Relaxed structures: P-43m Cu3TaSe4(110) on Fd-3m Si(110)

1 cell of Cu3TaSe4(110) on 2 of Si(110), with [001] along [001]; the film is strained by −3.4% and −3.4% in the plane and +2.8% along its normal. The learned potential PET-MAD placed the film on the substrate, for up to three pairs of terminations. DFT then relaxed up to 6 Å on each side of the interface, with the rest of the substrate held and the rest of the film rigid, and the same atoms of each slab alone.

The interface (15 Cu, 4 H, 20 Se, 48 Si and 5 Ta atoms), relaxed in r2SCAN+rVV10:
92
Lattice="0 5.431 0 -7.6806 0 0 0 0 57.6" pbc="T T F"
H -7.673 2.223 6.648
H -3.832 2.223 6.648
H -5.749 4.58 6.648
H -1.909 4.58 6.648
Si -5.753 0.02 7.864
Si -1.913 0.02 7.864
Si -7.672 1.355 7.865
Si -3.832 1.355 7.865
Si -7.675 2.723 9.764
Si -3.835 2.723 9.764
Si -5.754 4.077 9.763
Si -1.914 4.077 9.763
Si -5.758 0.004 11.678
Si -1.918 0.004 11.678
Si -7.677 1.359 11.677
Si -3.836 1.359 11.677
Si -3.84 2.716 13.591
Si 0 2.716 13.591
Si -5.76 4.073 13.591
Si -1.92 4.073 13.591
Si -5.76 0 15.511
Si -1.92 0 15.511
Si -3.84 1.358 15.511
Si 0 1.358 15.511
Si -3.84 2.716 17.431
Si 0 2.716 17.431
Si -5.76 4.073 17.431
Si -1.92 4.073 17.431
Si -5.76 0 19.352
Si -1.92 0 19.352
Si -3.84 1.358 19.352
Si 0 1.358 19.352
Si -3.84 2.716 21.272
Si 0 2.716 21.272
Si -5.76 4.073 21.272
Si -1.92 4.073 21.272
Si -5.76 0 23.192
Si -1.92 0 23.192
Si -3.84 1.358 23.192
Si 0 1.358 23.192
Si -3.867 2.697 25.117
Si -0.006 2.725 25.116
Si -5.76 4.088 25.139
Si -1.949 4.057 25.104
Si -2.012 0.027 26.989
Si -0.026 1.277 27.013
Si -3.883 1.445 27.107
Si -5.758 5.414 27.09
Si -7.592 3.031 28.502
Si -2.058 3.939 28.789
Si -5.644 4.144 29.099
Si -3.905 2.552 29.187
Se -1.535 0.211 30.537
Cu -7.263 4.231 30.7
Se -3.681 2.882 32.502
Se -7.364 2.793 32.603
Ta -1.687 4.227 32.575
Cu -1.751 1.54 32.754
Se -5.535 0.109 34.632
Se -1.712 0.11 34.638
Cu -7.47 4.106 34.635
Cu -3.624 4.068 34.603
Cu -5.539 1.431 36.654
Se -7.541 2.756 36.654
Se -3.533 2.76 36.653
Ta -5.535 4.158 36.651
Se -5.53 0.102 38.677
Se -1.689 0.101 38.711
Cu -7.449 4.084 38.694
Cu -3.612 4.085 38.695
Cu -1.699 1.431 40.737
Se -7.374 2.76 40.736
Se -3.701 2.756 40.737
Ta -1.695 4.158 40.735
Se -5.529 0.101 42.794
Se -1.69 0.102 42.76
Cu -7.452 4.085 42.778
Cu -3.609 4.084 42.777
Cu -5.539 1.431 44.82
Se -7.541 2.756 44.82
Se -3.533 2.76 44.819
Ta -5.535 4.158 44.818
Se -5.535 0.103 46.836
Cu -7.488 4.127 46.819
Se -1.745 0.093 46.925
Cu -3.645 4.022 46.891
Se -7.323 2.744 48.793
Cu -1.674 1.426 48.942
Ta -1.715 4.144 48.947
Se -3.685 2.762 48.956
Cu -7.283 4.379 50.44
Se -1.515 0.115 50.97

The strained slab of P-43m Cu3TaSe4(110) alone (15 Cu, 20 Se and 5 Ta atoms), relaxed in r2SCAN+rVV10:
40
Lattice="0 5.431 0 -7.6806 0 0 0 0 33.6" pbc="T T F"
Se -1.557 0.031 6.573
Cu -7.345 4.238 7.061
Cu -1.711 1.361 8.588
Se -3.716 2.707 8.578
Ta -1.741 4.082 8.611
Se -7.356 2.665 8.759
Se -1.784 0.05 10.627
Cu -3.67 3.976 10.638
Se -5.579 0.036 10.697
Cu -7.544 4.067 10.715
Cu -5.58 1.361 12.716
Se -7.582 2.685 12.716
Se -3.574 2.69 12.715
Ta -5.576 4.088 12.714
Se -5.571 0.032 14.739
Se -1.729 0.031 14.773
Cu -7.49 4.014 14.756
Cu -3.652 4.015 14.757
Cu -1.74 1.361 16.799
Se -7.414 2.69 16.798
Se -3.741 2.685 16.799
Ta -1.736 4.088 16.797
Se -1.731 0.032 18.822
Cu -7.493 4.015 18.84
Cu -3.649 4.014 18.839
Se -5.57 0.031 18.857
Cu -5.58 1.361 20.882
Se -7.582 2.685 20.882
Se -3.574 2.69 20.881
Ta -5.576 4.088 20.88
Se -5.576 0.033 22.898
Cu -7.529 4.057 22.881
Se -1.785 0.023 22.987
Cu -3.686 3.952 22.953
Se -7.363 2.674 24.855
Cu -1.715 1.356 25.004
Se -3.726 2.692 25.018
Ta -1.756 4.074 25.009
Cu -7.324 4.309 26.502
Se -1.556 0.045 27.032
